Relaxed crystal structures

Sr3ScInSb4 (P-4m2), relaxed in r2SCAN:
{"group": "P-4m2", "cell": {"a": 4.473, "c": 14.58}, "sites": [["Sr", "1a", 0, 0, 0], ["Sr", "2g", 0, 0.5, 0.2676], ["Sc", "1d", 0, 0, 0.5], ["In", "1c", 0.5, 0.5, 0.5], ["Sb", "2f", 0.5, 0.5, 0.0975], ["Sb", "2g", 0, 0.5, 0.6441]]}

Sr3ScInSb4 (Pmn21), relaxed in r2SCAN:
{"group": "Pmn2_1", "cell": {"a": 4.761, "b": 7.416, "c": 17.826}, "sites": [["Sr", "2a", 0, 0.7419, 0], ["Sr", "2a", 0, 0.0373, 0.1984], ["Sr", "2a", 0, 0.4746, 0.7966], ["In", "2a", 0.5, 0.3776, 0.0798], ["Sc", "2a", 0.5, 0.1152, 0.9159], ["Sb", "2a", 0.5, -0.0012, 0.069], ["Sb", "2a", 0.5, 0.4957, 0.9258], ["Sb", "2a", 0, 0.5068, 0.1621], ["Sb", "2a", 0, 1.0028, 0.8347]]}

Sr3ScInSb4 (C2), relaxed in r2SCAN:
{"group": "C2", "cell": {"a": 14.783, "b": 11.529, "c": 7.45, "beta": 88.62}, "sites": [["Sr", "4c", 0.1182, 0.115, 0.2675], ["Sr", "4c", 0.8756, 0.8573, 0.2065], ["Sr", "2a", 0, 0.3961, 0], ["Sr", "2b", 0, 0.59, 0.5], ["In", "4c", 0.2975, 0.1124, 0.8411], ["Sc", "4c", 0.7085, 0.8536, 0.6672], ["Sb", "4c", 0.108, 0.153, 0.7779], ["Sb", "4c", 0.8964, 0.8194, 0.7206], ["Sb", "4c", 0.3408, 0.0747, 0.2037], ["Sb", "4c", 0.6512, 0.8969, 0.3168]]}

Sr3ScInSb4 (Cm), relaxed in r2SCAN:
{"group": "Cm", "cell": {"a": 17.918, "b": 4.766, "c": 7.357, "beta": 88.86}, "sites": [["Sr", "2a", 0, 0, 0], ["Sr", "2a", 0.1974, 0, 0.273], ["Sr", "2a", 0.7974, 0, 0.7546], ["In", "2a", 0.0803, 0.5, 0.6344], ["Sc", "2a", 0.9157, 0.5, 0.3764], ["Sb", "2a", 0.0684, 0.5, 0.2541], ["Sb", "2a", 0.9263, 0.5, 0.7584], ["Sb", "2a", 0.1625, 0, 0.7591], ["Sb", "2a", 0.8343, 0, 0.269]]}

Sr3ScInSb4 (C2/m), relaxed in r2SCAN:
{"group": "C2/m", "cell": {"a": 18.448, "b": 4.594, "c": 14.224, "beta": 89.89}, "sites": [["Sr", "2a", 0, 0, 0], ["Sr", "2c", 0, 0, 0.5], ["Sr", "4i", 0.7851, 0, 0.3942], ["Sr", "4i", 0.6101, 0, 0.249], ["Sc", "4i", 0.7906, 0, 0.0943], ["In", "4i", 0.9002, 0.5, 0.3041], ["Sb", "4i", 0.8566, 0.5, 0.9853], ["Sb", "4i", 0.9747, 0, 0.2379], ["Sb", "4i", 0.7528, 0.5, 0.2276], ["Sb", "4i", 0.8748, 0.5, 0.5094]]}

Sr3ScInSb4 (P212121), relaxed in r2SCAN:
{"group": "P2_12_12_1", "cell": {"a": 7.453, "b": 17.792, "c": 9.527}, "sites": [["Sr", "4a", 0.2502, -0.0002, 0.8747], ["Sr", "4a", 0.5366, 0.2037, 0.8779], ["Sr", "4a", 0.5328, 0.1996, 0.3718], ["In", "4a", 0.8803, 0.0828, 0.1249], ["Sc", "4a", 0.8797, 0.0805, 0.6248], ["Sb", "4a", 0.5011, 0.0717, 0.1237], ["Sb", "4a", 0.5028, 0.0716, 0.6259], ["Sb", "4a", 0.0023, 0.1623, 0.8725], ["Sb", "4a", 0.9994, 0.164, 0.3771]]}

Sr3ScInSb4 (P2/m), relaxed in r2SCAN:
{"group": "P2/m", "cell": {"a": 7.337, "b": 4.776, "c": 17.935, "beta": 89.49}, "sites": [["Sr", "1a", 0, 0, 0], ["Sr", "1h", 0.5, 0.5, 0.5], ["Sr", "2m", 0.2875, 0, 0.1959], ["Sr", "2n", 0.7672, 0.5, 0.3003], ["In", "2n", 0.6387, 0.5, 0.0858], ["Sc", "2m", 0.1409, 0, 0.4133], ["Sb", "2n", 0.2532, 0.5, 0.0693], ["Sb", "2m", 0.7663, 0, 0.1665], ["Sb", "2m", 0.7613, 0, 0.432], ["Sb", "2n", 0.2522, 0.5, 0.3326]]}

Sr3ScInSb4 (P212121), relaxed in r2SCAN:
{"group": "P2_12_12_1", "cell": {"a": 7.878, "b": 12.659, "c": 12.403}, "sites": [["Sr", "4a", 0.4242, 0.253, 0.5006], ["Sr", "4a", 0.4371, 0.0834, 0.1174], ["Sr", "4a", 0.4352, 0.4202, 0.1079], ["In", "4a", 0.9493, 0.1244, 0.2146], ["Sc", "4a", 0.943, 0.376, 0.2073], ["Sb", "4a", 0.188, 0.0625, 0.3832], ["Sb", "4a", 0.1904, 0.4352, 0.3696], ["Sb", "4a", 0.1268, 0.2478, 0.0598], ["Sb", "4a", 0.6666, 0.2533, 0.2864]]}

Sr3ScInSb4 (Cc), relaxed in r2SCAN:
{"group": "Cc", "cell": {"a": 14.781, "b": 11.545, "c": 7.429, "beta": 88.62}, "sites": [["Sr", "4a", 0.121, 0.1286, 0.53], ["Sr", "4a", 0.8782, 0.8724, 0.4643], ["Sr", "4a", -0.0015, 0.4019, 0.2604], ["In", "4a", 0.2932, 0.1268, 0.0884], ["Sc", "4a", 0.7045, 0.8703, 0.9198], ["Sb", "4a", 0.1046, 0.1671, 0.0293], ["Sb", "4a", 0.8931, 0.8325, 0.9711], ["Sb", "4a", 0.3456, 0.0912, 0.4469], ["Sb", "4a", 0.6557, 0.9115, 0.5625]]}

Sr3ScInSb4 (Pmn21), relaxed in r2SCAN:
{"group": "Pmn2_1", "cell": {"a": 4.74, "b": 15.131, "c": 17.693}, "sites": [["Sr", "2a", 0, 0.374, 0], ["Sr", "2a", 0, 0.8738, 0.0152], ["Sr", "2a", 0, 0.0367, 0.2124], ["Sr", "2a", 0, 0.508, 0.2059], ["Sr", "2a", 0, 0.2226, 0.8009], ["Sr", "2a", 0, 0.7316, 0.809], ["In", "2a", 0.5, 0.1923, 0.0878], ["Sc", "2a", 0.5, 0.6824, 0.0887], ["Sc", "2a", 0.5, 0.0572, 0.9279], ["In", "2a", 0.5, 0.5637, 0.9241], ["Sb", "2a", 0.5, 0.0036, 0.0835], ["Sb", "2a", 0.5, 0.4974, 0.0753], ["Sb", "2a", 0.5, 0.2436, 0.9317], ["Sb", "2a", 0.5, 0.7514, 0.9383], ["Sb", "2a", 0, 0.2599, 0.1691], ["Sb", "2a", 0, 0.7365, 0.1701], ["Sb", "2a", 0, -0.0034, 0.8477], ["Sb", "2a", 0, 0.5028, 0.8409]]}

Ba3ScInSb4 (Pmn21), relaxed in r2SCAN:
{"group": "Pmn2_1", "cell": {"a": 4.837, "b": 8.085, "c": 18.218}, "sites": [["Ba", "2a", 0, 0.7407, 0], ["Ba", "2a", 0, 0.0632, 0.2043], ["Ba", "2a", 0, 0.4426, 0.7913], ["In", "2a", 0.5, 0.3661, 0.0777], ["Sc", "2a", 0.5, 0.1264, 0.921], ["Sb", "2a", 0.5, 0.0129, 0.0691], ["Sb", "2a", 0.5, 0.4775, 0.9278], ["Sb", "2a", 0, 0.4875, 0.1567], ["Sb", "2a", 0, 1.0185, 0.8438]]}

Ba3ScInSb4 (Cc), relaxed in r2SCAN:
{"group": "Cc", "cell": {"a": 15.327, "b": 11.888, "c": 7.688, "beta": 90.49}, "sites": [["Ba", "4a", 0.121, 0.1301, 0.53], ["Ba", "4a", 0.8766, 0.8707, 0.4448], ["Ba", "4a", -0.0029, 0.4037, 0.2558], ["In", "4a", 0.2913, 0.1255, 0.0751], ["Sc", "4a", 0.7044, 0.8699, 0.92], ["Sb", "4a", 0.1077, 0.1721, 0.0242], ["Sb", "4a", 0.8871, 0.8266, 0.9636], ["Sb", "4a", 0.3402, 0.0865, 0.4292], ["Sb", "4a", 0.6604, 0.9198, 0.5716]]}

Sr3ScInSb4 (Pnnm), relaxed in r2SCAN:
{"group": "Pnnm", "cell": {"a": 12.048, "b": 22.372, "c": 4.475}, "sites": [["Sr", "2a", 0, 0, 0], ["Sr", "2c", 0, 0.5, 0], ["Sr", "4g", 0.0665, 0.2144, 0], ["Sr", "4g", 0.2451, 0.8712, 0], ["Sc", "4g", 0.4003, 0.1508, 0], ["In", "4g", 0.3037, 0.5977, 0], ["Sb", "4g", 0.0603, 0.3614, 0], ["Sb", "4g", 0.2165, 0.7177, 0], ["Sb", "4g", 0.2862, 0.032, 0], ["Sb", "4g", 0.463, 0.3875, 0]]}

Sr3ScInSb4 (Pmn21), relaxed in HSE06:
{"group": "Pmn2_1", "cell": {"a": 4.753, "b": 7.399, "c": 17.81}, "sites": [["Sr", "2a", 0, 0.7434, 0], ["Sr", "2a", 0, 0.0362, 0.1986], ["Sr", "2a", 0, 0.4748, 0.797], ["In", "2a", 0.5, 0.3788, 0.0801], ["Sc", "2a", 0.5, 0.1165, 0.9163], ["Sb", "2a", 0.5, 0.9995, 0.0693], ["Sb", "2a", 0.5, 0.4973, 0.9261], ["Sb", "2a", 0, 0.5082, 0.162], ["Sb", "2a", 0, 0.0038, 0.8349]]}

Sr3ScInSb4 (Pnnm), relaxed in HSE06:
{"group": "Pnnm", "cell": {"a": 12.034, "b": 22.345, "c": 4.468}, "sites": [["Sr", "2a", 0, 0, 0], ["Sr", "2c", 0, 0.5, 0], ["Sr", "4g", 0.0669, 0.2143, 0], ["Sr", "4g", 0.2455, 0.8713, 0], ["Sc", "4g", 0.4002, 0.1508, 0], ["In", "4g", 0.3034, 0.5975, 0], ["Sb", "4g", 0.0598, 0.3613, 0], ["Sb", "4g", 0.2159, 0.7175, 0], ["Sb", "4g", 0.286, 0.032, 0], ["Sb", "4g", 0.4634, 0.3874, 0]]}
